Relaxed structures: Cmcm Ca3VN3(001) on I-42d MgGeP2(110)

1 cell of Ca3VN3(001) on 1 of MgGeP2(110), with [1-10] along [1-11]; the film is strained by +2.6% and −4.3% in the plane and +0.9% along its normal. The learned potential PET-MAD placed the film on the substrate, for up to three pairs of terminations. DFT then relaxed up to 6 Å on each side of the interface, with the rest of the substrate held and the rest of the film rigid, and the same atoms of each slab alone.

The interface (27 Ca, 9 Ge, 9 Mg, 27 N, 18 P and 9 V atoms), relaxed in r2SCAN+rVV10:
99
Lattice="6.6733 0 0 -1.7261 6.4462 0 0 0 53.76" pbc="T T F"
P 4.838 3.839 7.271
P 2.571 0.843 7.643
Mg -1.486 6.226 7.947
Ge 2.943 3.086 8.074
P 1.49 4.101 9.526
Mg 5.795 3.228 9.58
Ge 1.638 6.43 9.659
P 5.569 0.72 9.844
P 2.239 0.699 11.587
Mg 2.468 3.22 11.73
Ge -1.702 6.443 11.741
P 4.855 4.115 11.812
P 5.698 0.903 13.632
Mg 3.337 0 13.755
Ge -0.863 3.223 13.755
P 1.349 3.932 13.877
P 4.686 3.932 15.664
Mg 0 0 15.786
Ge 2.474 3.223 15.786
P 2.361 0.903 15.909
P 1.498 4.126 17.695
Ge 3.337 0 17.818
Mg -0.863 3.223 17.818
P 5.549 0.709 17.94
P 2.234 0.68 19.741
Mg 2.483 3.175 19.772
Ge 0.008 0.007 19.87
P 4.799 4.13 19.978
P 5.754 0.897 21.843
P 1.341 3.925 21.832
Ge -0.832 3.236 21.851
Mg 1.655 6.437 21.915
P 4.539 3.99 23.702
Mg 0.319 0.037 23.923
Ge 2.276 3.281 23.855
P 2.719 0.884 24.165
V 4.767 4.595 26.016
N 4.851 6.426 26.124
Ca 4.75 1.694 26.221
Ca 1.288 5.184 26.186
Ca 1.365 1.984 26.351
N -0.488 3.657 26.549
N 3.32 3.84 26.626
Ca 6.646 0.013 28.713
V 3.067 0.64 28.813
N 4.673 1.44 28.8
N 1.587 1.728 28.834
Ca -0.343 3.317 28.863
Ca 2.923 3.69 28.904
N 1.091 5.328 28.853
Ca 4.838 1.442 31.356
Ca 1.433 1.901 31.356
N -0.555 3.426 31.358
N 3.048 3.776 31.354
V 4.666 4.54 31.355
Ca 1.026 5.179 31.356
N -1.682 6.3 31.354
Ca 0.011 0.019 33.901
V 3.051 0.655 33.902
N 4.667 1.425 33.905
N 1.597 1.768 33.898
Ca -0.387 3.298 33.901
Ca 2.883 3.75 33.901
N 1.01 5.34 33.904
Ca 4.838 1.442 36.449
Ca 1.433 1.901 36.448
N 3.048 3.776 36.447
V 4.666 4.54 36.447
Ca 1.026 5.179 36.448
N -1.682 6.3 36.446
N -0.555 3.426 36.451
Ca 0.011 0.019 38.993
V 3.051 0.655 38.994
N 4.667 1.425 38.998
N 1.597 1.768 38.991
Ca -0.387 3.298 38.994
Ca 2.883 3.75 38.993
N 1.01 5.34 38.996
Ca 4.838 1.442 41.542
Ca 1.433 1.901 41.541
N -0.555 3.426 41.544
N 3.048 3.776 41.539
V 4.666 4.54 41.54
Ca 1.026 5.179 41.541
N -1.682 6.3 41.539
Ca 0.026 0.005 44.039
N 4.666 1.41 44.036
Ca -0.401 3.307 44.017
Ca 2.898 3.747 44.039
N 1.014 5.35 44.038
V 3.051 0.659 44.075
N 1.602 1.769 44.062
N -0.582 3.443 46.433
Ca 4.883 1.474 46.482
N 3.021 3.783 46.475
V 4.637 4.557 46.544
Ca 1.001 5.122 46.486
N 4.973 6.315 46.474
Ca 1.382 1.939 46.552

The strained slab of Cmcm Ca3VN3(001) alone (27 Ca, 27 N and 9 V atoms), relaxed in r2SCAN+rVV10:
63
Lattice="6.6733 0 0 -1.7261 6.4462 0 0 0 33.6" pbc="T T F"
V 4.656 4.552 6.603
Ca 4.9 1.478 6.711
Ca 1.376 1.95 6.651
N 3.039 3.753 6.726
Ca 1.012 5.113 6.711
N -1.66 6.32 6.726
N -0.562 3.435 6.796
V 3.068 0.651 9.109
N 4.684 1.397 9.197
N 1.627 1.757 9.174
Ca -0.38 3.295 9.202
Ca 2.937 3.739 9.164
N 1.036 5.344 9.196
Ca -1.674 6.423 9.163
Ca 4.848 1.438 11.711
Ca 1.443 1.898 11.711
N -0.545 3.423 11.713
N 3.057 3.773 11.709
V 4.676 4.536 11.71
Ca 1.036 5.176 11.711
N -1.672 6.296 11.708
Ca 0.021 0.016 14.255
V 3.061 0.652 14.257
N 4.676 1.422 14.26
N 1.607 1.764 14.253
Ca -0.377 3.295 14.256
Ca 2.892 3.746 14.256
N 1.02 5.337 14.259
Ca 4.848 1.438 16.804
Ca 1.443 1.898 16.803
N -0.545 3.423 16.806
N 3.057 3.773 16.801
V 4.676 4.536 16.802
Ca 1.036 5.176 16.803
N -1.672 6.296 16.801
Ca 0.021 0.016 19.348
V 3.061 0.652 19.349
N 1.607 1.764 19.346
Ca -0.377 3.295 19.348
Ca 2.892 3.746 19.348
N 4.676 1.422 19.352
N 1.02 5.337 19.351
Ca 4.848 1.438 21.896
Ca 1.443 1.898 21.896
N -0.545 3.423 21.898
N 3.057 3.773 21.894
V 4.676 4.536 21.895
Ca 1.036 5.176 21.896
N -1.672 6.296 21.893
Ca 0.036 0.002 24.394
V 3.061 0.656 24.43
N 4.676 1.407 24.391
N 1.611 1.765 24.417
Ca -0.391 3.304 24.372
Ca 2.908 3.744 24.394
N 1.024 5.347 24.392
Ca 4.892 1.47 26.837
N -0.572 3.44 26.788
N 3.03 3.78 26.83
Ca 1.011 5.119 26.841
N -1.691 6.312 26.829
Ca 1.391 1.936 26.907
V 4.646 4.554 26.899
